Relaxed structures: BaHf0.75Ti0.25O3/La0.5Y0.5ScO3 on PrScO3(001)

Each layer is strained to the substrate's lattice, and an alloy is one ordered cell. In a superlattice, the layers' middles were held while the interfaces relaxed.

Bulk La0.5Y0.5ScO3, strained in its (001) plane, started from a⁻a⁻c⁻ tilts (La0.5Y0.5ScO3), relaxed in r2SCAN:
{"group": "Pmma", "cell": {"a": 8.029, "b": 5.708, "c": 5.708}, "sites": [["La", "2f", 0.25, 0.5, 0.5165], ["O", "2e", 0.25, 0, 0.3634], ["O", "2f", 0.25, 0.5, 0.1105], ["O", "8l", 0.0695, 0.2447, 0.7539], ["Sc", "2b", 0, 0.5, 0], ["Sc", "2c", 0, 0, 0.5], ["Y", "2e", 0.25, 0, 0.9664]]}

A superlattice of the two layers (11 Ba, 8 Hf, 7 La, 72 O, 13 Sc, 3 Ti and 6 Y atoms), relaxed in r2SCAN:
120
Lattice="5.708 0 0 0 5.708 0 0.0002 -0.0001 48.922" pbc="T T T"
Hf 5.657 0.031 0.009
Sc 2.914 2.89 0.014
O 4.611 3.972 0.149
O 3.954 1.099 0.15
O 0.141 0.02 2.09
Ba 5.707 2.83 2.183
O 2.757 2.853 2.21
Ba 2.87 5.665 2.203
O 1.506 1.417 4.247
O 4.276 1.468 4.163
Ti 2.839 2.834 4.172
O 1.44 4.201 4.243
O 4.237 4.253 4.16
Hf 0.012 5.693 4.215
O 2.878 2.849 6.249
Ba 5.705 2.846 6.256
Ba 2.861 5.698 6.258
O 5.695 5.703 6.281
Hf 0 0 8.393
O 4.105 1.253 8.393
O 1.253 1.603 8.393
Hf 2.854 2.854 8.393
O 4.455 4.105 8.393
O 1.603 4.455 8.393
O 0 0 10.505
Ba 2.854 0 10.54
Ba 0 2.854 10.54
O 2.854 2.854 10.552
Hf 0 0 12.59
O 1.492 1.441 12.589
O 4.267 1.492 12.59
Ti 2.854 2.854 12.59
O 1.441 4.216 12.589
O 4.216 4.267 12.59
Ba 2.854 0 14.639
Ba 0 2.854 14.639
O 2.854 2.854 14.627
O 0 0 14.674
O 1.599 4.454 16.749
O 4.115 1.262 16.817
O 1.251 1.599 16.762
Hf 2.844 2.854 16.793
O 4.446 4.111 16.818
Hf 0.004 5.705 16.782
Ba 2.854 0.002 18.918
Ba 0.001 2.848 18.917
O 2.755 2.856 18.934
O 0.075 5.691 18.904
O 4.244 1.457 20.852
O 4.226 4.249 20.87
Hf 5.698 0.009 20.989
Ti 2.912 2.885 21.013
O 1.495 1.409 21.147
O 1.5 4.282 21.167
O 3.105 2.741 22.909
La 2.849 0.173 23.021
O 5.292 5.677 23.023
Ba 0.049 2.896 23.061
O 1.407 1.498 24.708
O 1.843 4.568 24.68
Sc 2.864 2.821 25.1
Sc 0.104 5.648 25.103
O 4.188 1.22 25.45
O 4.629 3.968 25.571
La 2.941 5.475 26.987
O 0.6 0.29 27.092
Y 5.626 2.534 27.093
O 2.143 3.035 27.056
O 4.586 3.967 28.53
O 4.029 1.169 28.576
Sc 2.856 2.868 29.04
Sc 0.01 5.695 29.049
O 1.114 1.752 29.546
O 1.693 4.545 29.503
La 2.81 0.269 31.031
O 3.579 2.674 31.029
Y 0.086 3.145 31.033
O 5.129 5.374 31.037
O 1.113 1.752 32.511
O 1.706 4.563 32.595
Sc 0 0 33.02
Sc 2.854 2.854 33.02
O 4.002 1.145 33.445
O 4.596 3.956 33.528
O 0.571 0.334 35.008
Y 5.63 2.564 35.008
O 2.134 3.027 35.008
La 2.899 5.44 35.008
O 4.596 3.956 36.487
O 4.002 1.145 36.57
Sc 0 0 36.995
Sc 2.854 2.854 36.995
O 1.706 4.563 37.42
O 1.113 1.752 37.504
La 2.809 0.268 38.983
O 3.574 2.681 38.983
Y 0.078 3.144 38.983
O 5.137 5.373 38.983
O 1.114 1.753 40.451
O 1.698 4.565 40.541
Sc 5.706 0.01 40.965
Sc 2.845 2.859 40.968
O 4.006 1.161 41.399
O 4.582 3.972 41.486
O 0.573 0.355 42.948
O 2.114 3.034 42.949
Y 5.607 2.578 42.959
La 2.899 5.446 42.957
O 4.589 3.969 44.45
O 3.992 1.157 44.518
Sc 0.008 0.016 44.916
Sc 2.818 2.863 44.938
O 1.712 4.594 45.341
O 1.091 1.77 45.479
La 2.805 0.274 46.933
O 3.507 2.709 46.901
O 5.195 5.434 46.907
Y 0.012 3.155 46.964
O 1.132 1.696 48.484
O 1.629 4.511 48.552
